Relaxed structures: Fm-3m BaF2(111) on P63/mmc BaAgSb(0001)

8 cells of BaF2(111) on 6 of BaAgSb(0001), with [10-1] along [01-10]; the film is strained by −3.6% and −3.6% in the plane and +3.4% along its normal. The learned potential PET-MAD placed the film on the substrate, for up to three pairs of terminations. DFT then relaxed up to 6 Å on each side of the interface, with the rest of the substrate held and the rest of the film rigid, and the same atoms of each slab alone.

The strained slab of Fm-3m BaF2(111) alone (48 Ba and 96 F atoms), relaxed in r2SCAN+rVV10:
144
Lattice="-7.2661 -4.1951 0 7.2661 -12.5853 0 0 0 33.6" pbc="T T F"
F 2.564 -13.928 6.679
F -1.07 -11.83 6.679
F 6.196 -11.83 6.679
F 2.563 -9.733 6.679
F -1.07 -7.634 6.676
F -4.703 -5.538 6.678
F 2.563 -5.536 6.678
F -1.07 -3.44 6.678
Ba 1.352 -11.833 7.613
Ba -2.282 -9.734 7.612
Ba 4.984 -9.734 7.615
Ba 1.352 -7.636 7.609
Ba -2.281 -5.54 7.612
Ba -5.915 -3.442 7.611
Ba 1.351 -3.442 7.612
Ba -2.281 -1.344 7.612
F 0.142 -13.93 8.605
F 3.774 -11.833 8.604
F 0.141 -9.734 8.603
F -3.491 -7.636 8.604
F 3.773 -7.636 8.604
F 0.143 -5.54 8.602
F -3.493 -3.442 8.604
F 0.142 -1.345 8.605
F 1.353 -11.83 10.295
F -2.281 -9.732 10.295
F 4.986 -9.732 10.294
F 1.353 -7.635 10.295
F -2.279 -5.537 10.295
F -5.913 -3.44 10.295
F 1.354 -3.441 10.295
F -2.279 -1.342 10.295
Ba 0.141 -13.93 11.281
Ba 3.776 -11.832 11.282
Ba 0.141 -9.734 11.281
Ba -3.491 -7.636 11.281
Ba 3.774 -7.636 11.283
Ba 0.142 -5.54 11.281
Ba -3.493 -3.442 11.28
Ba 0.142 -1.344 11.283
F 2.565 -13.929 12.263
F -1.068 -11.831 12.263
F 6.198 -11.831 12.263
F 2.565 -9.734 12.263
F -1.068 -7.636 12.263
F -4.701 -5.538 12.263
F 2.565 -5.538 12.263
F -1.068 -3.441 12.263
F 0.144 -13.927 13.99
F 3.777 -11.829 13.99
F 0.144 -9.732 13.99
F -3.49 -7.634 13.99
F 3.777 -7.634 13.99
F 0.143 -5.537 13.99
F -3.49 -3.439 13.99
F 0.144 -1.342 13.99
Ba 2.565 -13.927 14.963
Ba -1.068 -11.83 14.963
Ba 6.198 -11.83 14.963
Ba 2.565 -9.732 14.963
Ba -1.068 -7.635 14.963
Ba -4.701 -5.537 14.963
Ba 2.565 -5.537 14.963
Ba -1.068 -3.44 14.963
F 1.354 -11.831 15.936
F -2.279 -9.733 15.936
F 4.987 -9.734 15.936
F 1.354 -7.636 15.936
F -2.279 -5.538 15.936
F -5.912 -3.441 15.936
F 1.354 -3.441 15.936
F -2.279 -1.343 15.936
F 2.566 -13.927 17.663
F -1.067 -11.829 17.663
F 6.199 -11.829 17.663
F 2.566 -9.732 17.663
F -1.068 -7.634 17.663
F -4.7 -5.537 17.663
F 2.566 -5.537 17.663
F -1.067 -3.439 17.663
Ba 1.354 -11.83 18.636
Ba -2.279 -9.732 18.636
Ba 4.987 -9.732 18.636
Ba 1.354 -7.635 18.636
Ba -2.279 -5.537 18.636
Ba -5.912 -3.44 18.636
Ba 1.354 -3.44 18.636
Ba -2.279 -1.342 18.636
F 0.143 -13.929 19.608
F 3.776 -11.831 19.608
F 0.143 -9.734 19.608
F -3.49 -7.636 19.608
F 3.776 -7.636 19.608
F 0.143 -5.538 19.608
F -3.49 -3.441 19.608
F 0.143 -1.343 19.608
F 1.355 -11.829 21.336
F -2.279 -9.732 21.336
F 4.988 -9.732 21.336
F 1.355 -7.634 21.336
F -2.279 -5.537 21.336
F -5.912 -3.439 21.336
F 1.355 -3.439 21.336
F -2.279 -1.342 21.336
Ba 0.142 -13.928 22.319
Ba 3.775 -11.83 22.319
Ba 0.142 -9.733 22.319
Ba -3.491 -7.635 22.319
Ba 3.775 -7.635 22.319
Ba 0.142 -5.538 22.319
Ba -3.491 -3.44 22.319
Ba 0.142 -1.343 22.319
F 2.566 -13.928 23.305
F -1.068 -11.83 23.305
F 6.199 -11.83 23.305
F 2.566 -9.732 23.305
F -1.067 -7.635 23.305
F -4.7 -5.537 23.305
F 2.566 -5.537 23.305
F -1.068 -3.44 23.305
F 0.143 -13.931 24.998
F 3.776 -11.833 24.998
F 0.143 -9.736 24.998
F -3.49 -7.638 24.998
F 3.776 -7.638 24.998
F 0.143 -5.541 24.998
F -3.49 -3.443 24.998
F 0.143 -1.345 24.998
Ba 2.564 -13.931 25.989
Ba -1.069 -11.834 25.989
Ba 6.197 -11.834 25.989
Ba 2.564 -9.736 25.989
Ba -1.069 -7.639 25.989
Ba -4.702 -5.541 25.989
Ba 2.564 -5.541 25.989
Ba -1.069 -3.444 25.989
F 1.355 -11.833 26.924
F -2.278 -9.735 26.924
F 4.988 -9.735 26.924
F 1.355 -7.638 26.924
F -2.278 -5.54 26.924
F -5.911 -3.443 26.924
F 1.355 -3.443 26.924
F -2.278 -1.345 26.924
